Relaxed structures: Fm-3m CdO(100) on F-43m AlP(100)

5 cells of CdO(100) on 4 of AlP(100), with [031] along [01-1]; the film is strained by +3.9% and +3.9% in the plane and −3.2% along its normal. The learned potential PET-MAD placed the film on the substrate, for up to three pairs of terminations. DFT then relaxed up to 6 Å on each side of the interface, with the rest of the substrate held and the rest of the film rigid, and the same atoms of each slab alone.

The interface (28 Al, 50 Cd, 50 O and 28 P atoms), relaxed in r2SCAN+rVV10:
156
Lattice="0 7.7267 0 -7.7267 0 0 0 0 53.76" pbc="T T F"
P -1.931 0.253 7.221
Al -5.791 1.935 7.248
P -1.929 3.616 7.22
P -5.794 4.116 7.221
Al -1.928 5.798 7.248
P -5.792 7.479 7.22
Al -7.725 0 8.628
Al -3.862 3.863 8.628
Al 0 3.86 8.631
Al -3.864 7.724 8.631
P -7.709 1.929 10.021
P -3.88 1.931 10.018
P -3.846 5.792 10.021
P -0.017 5.794 10.018
Al -5.792 1.932 11.395
Al -1.932 1.931 11.371
Al -5.795 5.794 11.371
Al -1.929 5.796 11.395
P -5.795 0 12.748
P -1.932 0 12.748
P -5.795 3.863 12.748
P -1.932 3.863 12.748
Al -3.863 0 14.114
Al 0 0 14.114
Al -3.863 3.863 14.114
Al 0 3.863 14.114
P -3.863 1.932 15.479
P 0 1.932 15.479
P -3.863 5.795 15.479
P 0 5.795 15.479
Al -5.795 1.932 16.845
Al -1.932 1.932 16.845
Al -5.795 5.795 16.845
Al -1.932 5.795 16.845
P -5.795 0 18.211
P -1.932 0 18.211
P -5.795 3.863 18.211
P -1.932 3.863 18.211
Al 0 0 19.58
Al -3.864 3.863 19.592
Al 0.001 3.863 19.587
Al -3.863 7.725 19.573
P -3.889 1.915 20.954
P -0.044 1.923 20.955
P -7.682 5.802 20.954
P -3.84 5.809 20.955
Al -1.973 1.81 22.349
Al -5.837 2.036 22.308
Al -1.89 5.687 22.304
Al -5.757 5.914 22.352
P -5.837 0.179 23.74
P -2.062 3.746 23.658
P -5.675 3.977 23.653
P -1.88 7.546 23.728
Al -0.003 3.856 24.708
Al -3.855 7.704 24.933
Cd 0 7.696 25.527
O -7.431 2.476 25.883
O -0.297 5.237 25.886
Cd -5.203 2.106 26.046
Cd -2.534 5.545 26.042
Cd -1.954 2.699 26.116
Cd -5.768 4.961 26.123
O -4.473 6.602 26.148
O -3.245 1.058 26.172
O -3.867 3.823 26.458
O -0.008 7.703 27.91
Cd -2.353 0.609 28.279
Cd -7.14 2.236 28.32
Cd -0.593 5.434 28.319
Cd -5.36 7.057 28.276
O -4.976 1.553 28.385
O -1.569 2.878 28.373
O -6.154 4.812 28.374
O -2.767 6.112 28.386
Cd -3.862 3.832 28.526
O -2.319 0.746 30.619
Cd -4.637 1.518 30.619
O -6.955 2.291 30.619
Cd -1.546 3.064 30.619
O -3.864 3.836 30.619
Cd -6.182 4.609 30.619
O -0.774 5.382 30.619
Cd -3.092 6.154 30.619
O -5.41 6.927 30.619
Cd -0.001 7.7 30.619
Cd -2.319 0.746 32.896
O -4.637 1.518 32.896
Cd -6.955 2.291 32.896
O -1.546 3.064 32.896
Cd -3.864 3.836 32.896
O -6.182 4.609 32.896
Cd -0.774 5.382 32.896
O -3.092 6.154 32.896
Cd -5.41 6.927 32.896
O -0.001 7.7 32.896
O -2.319 0.746 35.173
Cd -4.637 1.518 35.173
O -6.955 2.291 35.173
Cd -1.546 3.064 35.173
O -3.864 3.836 35.173
Cd -6.182 4.609 35.173
O -0.774 5.382 35.173
Cd -3.092 6.154 35.173
O -5.41 6.927 35.173
Cd -0.001 7.7 35.173
Cd -2.319 0.746 37.45
O -4.637 1.518 37.45
Cd -6.955 2.291 37.45
O -1.546 3.064 37.45
Cd -3.864 3.836 37.45
O -6.182 4.609 37.45
Cd -0.774 5.382 37.45
O -3.092 6.154 37.45
Cd -5.41 6.927 37.45
O -0.001 7.7 37.45
O -2.319 0.746 39.727
Cd -4.637 1.518 39.727
O -6.955 2.291 39.727
Cd -1.546 3.064 39.727
O -3.864 3.836 39.727
Cd -6.182 4.609 39.727
O -0.774 5.382 39.727
Cd -3.092 6.154 39.727
O -5.41 6.927 39.727
Cd -0.001 7.7 39.727
Cd -2.319 0.746 42.004
O -4.637 1.518 42.004
Cd -6.955 2.291 42.004
O -1.546 3.064 42.004
Cd -3.864 3.836 42.004
O -6.182 4.609 42.004
Cd -0.774 5.382 42.004
O -3.092 6.154 42.004
Cd -5.41 6.927 42.004
O -0.001 7.7 42.004
O -2.321 0.746 44.261
Cd -4.636 1.516 44.268
O -6.957 2.291 44.261
Cd -1.546 3.062 44.268
O -3.867 3.837 44.261
Cd -6.182 4.607 44.268
O -0.776 5.382 44.261
Cd -3.091 6.152 44.268
O -5.412 6.927 44.261
Cd 0 7.698 44.268
Cd -2.315 0.745 46.515
O -4.64 1.519 46.539
Cd -6.951 2.29 46.515
O -1.549 3.064 46.539
Cd -3.86 3.836 46.515
O -6.185 4.609 46.539
Cd -0.77 5.381 46.515
O -3.095 6.155 46.539
Cd -5.406 6.926 46.515
O -0.004 7.7 46.539

The strained slab of Fm-3m CdO(100) alone (50 Cd and 50 O atoms), relaxed in r2SCAN+rVV10:
100
Lattice="0 7.7267 0 -7.7267 0 0 0 0 33.6" pbc="T T F"
O -2.323 0.743 6.573
Cd -4.636 1.513 6.597
O -6.959 2.289 6.573
Cd -1.546 3.058 6.597
O -3.868 3.834 6.573
Cd -6.182 4.603 6.597
O -0.778 5.379 6.573
Cd -3.091 6.149 6.597
O -5.414 6.925 6.573
Cd 0 7.694 6.597
Cd -2.321 0.739 8.843
Cd -6.957 2.285 8.843
Cd -3.866 3.83 8.843
Cd -0.776 5.375 8.843
Cd -5.412 6.921 8.843
O -4.64 1.516 8.853
O -1.549 3.061 8.853
O -6.185 4.607 8.853
O -3.095 6.152 8.853
O -0.004 7.697 8.853
O -2.32 0.743 11.107
Cd -4.638 1.515 11.107
O -6.956 2.288 11.107
Cd -1.548 3.061 11.107
O -3.866 3.833 11.107
Cd -6.184 4.606 11.107
O -0.775 5.379 11.107
Cd -3.093 6.151 11.107
O -5.411 6.924 11.107
Cd -0.002 7.697 11.107
Cd -2.32 0.743 13.384
O -4.638 1.515 13.384
Cd -6.956 2.288 13.384
O -1.548 3.061 13.384
Cd -3.866 3.833 13.384
O -6.184 4.606 13.384
Cd -0.775 5.379 13.384
O -3.093 6.151 13.384
Cd -5.411 6.924 13.384
O -0.002 7.697 13.384
O -2.32 0.743 15.661
Cd -4.638 1.515 15.661
O -6.956 2.288 15.661
Cd -1.548 3.061 15.661
O -3.866 3.833 15.661
Cd -6.184 4.606 15.661
O -0.775 5.379 15.661
Cd -3.093 6.151 15.661
O -5.411 6.924 15.661
Cd -0.002 7.697 15.661
Cd -2.32 0.743 17.938
O -4.638 1.515 17.938
Cd -6.956 2.288 17.938
O -1.548 3.061 17.938
Cd -3.866 3.833 17.938
O -6.184 4.606 17.938
Cd -0.775 5.379 17.938
O -3.093 6.151 17.938
Cd -5.411 6.924 17.938
O -0.002 7.697 17.938
O -2.32 0.743 20.215
Cd -4.638 1.515 20.215
O -6.956 2.288 20.215
Cd -1.548 3.061 20.215
O -3.866 3.833 20.215
Cd -6.184 4.606 20.215
O -0.775 5.379 20.215
Cd -3.093 6.151 20.215
O -5.411 6.924 20.215
Cd -0.002 7.697 20.215
Cd -2.32 0.743 22.492
O -4.638 1.515 22.492
Cd -6.956 2.288 22.492
O -1.548 3.061 22.492
Cd -3.866 3.833 22.492
O -6.184 4.606 22.492
Cd -0.775 5.379 22.492
O -3.093 6.151 22.492
Cd -5.411 6.924 22.492
O -0.002 7.697 22.492
O -2.323 0.743 24.749
O -6.959 2.288 24.749
O -3.868 3.833 24.749
O -0.777 5.379 24.749
O -5.414 6.924 24.749
Cd -4.638 1.513 24.756
Cd -1.547 3.058 24.756
Cd -6.183 4.604 24.756
Cd -3.093 6.149 24.756
Cd -0.002 7.694 24.756
Cd -2.316 0.742 27.003
O -4.641 1.515 27.027
Cd -6.953 2.287 27.003
O -1.551 3.061 27.027
Cd -3.862 3.832 27.003
O -6.187 4.606 27.027
Cd -0.771 5.378 27.003
O -3.096 6.151 27.027
Cd -5.407 6.923 27.003
O -0.005 7.697 27.027

The interface (28 Al, 50 Cd, 50 O and 28 P atoms), relaxed in r2SCAN+rVV10:
156
Lattice="0 7.7267 0 -7.7267 0 0 0 0 56" pbc="T T F"
P -1.93 3.85 7.45
P -5.793 7.714 7.45
Al -4.359 0.002 9.146
Al -3.37 3.862 9.141
Al -0.495 3.865 9.146
Al -7.234 7.725 9.141
P -7.725 1.931 10.414
P -3.867 1.934 10.416
P -3.861 5.794 10.414
P -0.004 5.797 10.416
Al -1.93 1.899 11.792
Al -5.795 1.963 11.797
Al -5.793 5.763 11.792
Al -1.932 5.826 11.797
P -1.931 3.861 13.133
P -5.794 7.724 13.133
P -1.932 0 13.172
P -5.795 3.864 13.172
Al -3.863 0 14.514
Al 0 0 14.514
Al -3.863 3.863 14.514
Al 0 3.863 14.514
P -3.863 1.932 15.88
P 0 1.932 15.88
P -3.863 5.795 15.88
P 0 5.795 15.88
Al -5.795 1.932 17.245
Al -1.932 1.932 17.245
Al -5.795 5.795 17.245
Al -1.932 5.795 17.245
P -5.795 0 18.611
P -1.932 0 18.611
P -5.795 3.863 18.611
P -1.932 3.863 18.611
Al -3.863 0 19.977
Al 0 0 19.977
Al -3.863 3.863 19.977
Al 0 3.863 19.977
P -7.715 1.924 21.311
P -3.928 5.801 21.347
P -0.028 5.798 21.327
P -3.905 1.906 21.397
Al -1.891 1.862 22.686
Al -1.979 5.859 22.677
Al -5.882 1.886 22.801
Al -5.859 5.755 22.751
P -1.975 3.861 23.886
P -1.83 7.719 24.148
P -5.952 3.839 24.173
P -5.965 7.642 24.163
Al -3.911 0.258 25.221
Al -3.845 3.589 25.229
Al -0.26 4.246 25.408
O -3.961 1.926 25.728
Al -0.042 7.002 25.677
P -3.729 5.861 26.595
P -1.422 2.863 27.367
O -7.578 7.468 27.398
O -2.597 6.157 27.827
Cd -2.403 0.632 28.035
Cd -6.822 1.947 28.039
Cd -0.514 5.181 28.041
Cd -4.037 3.377 28.076
Cd -5.561 6.634 28.055
O -4.725 1.162 28.305
O -6.129 4.138 28.288
O -2.299 0.38 30.305
Cd -1.492 2.826 30.285
O -3.697 3.629 30.329
O -0.75 5.249 30.307
Cd -3.064 5.866 30.302
O -5.427 6.594 30.321
Cd -4.648 1.158 30.438
O -7.069 1.872 30.369
Cd -6.149 4.309 30.419
Cd -0.033 7.431 30.384
Cd -2.304 0.456 32.611
O -4.622 1.229 32.611
Cd -6.94 2.002 32.611
O -1.531 2.775 32.611
Cd -3.849 3.547 32.611
O -6.167 4.32 32.611
Cd -0.758 5.093 32.611
O -3.076 5.865 32.611
Cd -5.394 6.638 32.611
O -7.712 7.411 32.611
O -2.304 0.456 34.888
Cd -4.622 1.229 34.888
O -6.94 2.002 34.888
Cd -1.531 2.775 34.888
O -3.849 3.547 34.888
Cd -6.167 4.32 34.888
O -0.758 5.093 34.888
Cd -3.076 5.865 34.888
O -5.394 6.638 34.888
Cd -7.712 7.411 34.888
Cd -2.304 0.456 37.165
O -4.622 1.229 37.165
Cd -6.94 2.002 37.165
O -1.531 2.775 37.165
Cd -3.849 3.547 37.165
O -6.167 4.32 37.165
Cd -0.758 5.093 37.165
O -3.076 5.865 37.165
Cd -5.394 6.638 37.165
O -7.712 7.411 37.165
O -2.304 0.456 39.442
Cd -4.622 1.229 39.442
O -6.94 2.002 39.442
Cd -1.531 2.775 39.442
O -3.849 3.547 39.442
Cd -6.167 4.32 39.442
O -0.758 5.093 39.442
Cd -3.076 5.865 39.442
O -5.394 6.638 39.442
Cd -7.712 7.411 39.442
Cd -2.304 0.456 41.719
O -4.622 1.229 41.719
Cd -6.94 2.002 41.719
O -1.531 2.775 41.719
Cd -3.849 3.547 41.719
O -6.167 4.32 41.719
Cd -0.758 5.093 41.719
O -3.076 5.865 41.719
Cd -5.394 6.638 41.719
O -7.712 7.411 41.719
O -2.304 0.456 43.996
Cd -4.622 1.229 43.996
O -6.94 2.002 43.996
Cd -1.531 2.775 43.996
O -3.849 3.547 43.996
Cd -6.167 4.32 43.996
O -0.758 5.093 43.996
Cd -3.076 5.865 43.996
O -5.394 6.638 43.996
Cd -7.712 7.411 43.996
Cd -2.303 0.454 46.26
O -4.624 1.229 46.253
Cd -6.939 2 46.26
O -1.533 2.775 46.253
Cd -3.848 3.545 46.26
O -6.169 4.32 46.253
Cd -0.758 5.09 46.26
O -3.079 5.865 46.253
Cd -5.394 6.636 46.26
O -7.715 7.411 46.253
O -2.307 0.457 48.531
Cd -4.618 1.228 48.507
O -6.943 2.002 48.531
Cd -1.527 2.774 48.507
O -3.852 3.547 48.531
Cd -6.163 4.319 48.507
O -0.761 5.093 48.531
Cd -3.072 5.864 48.507
O -5.397 6.638 48.531
Cd -7.708 7.41 48.507
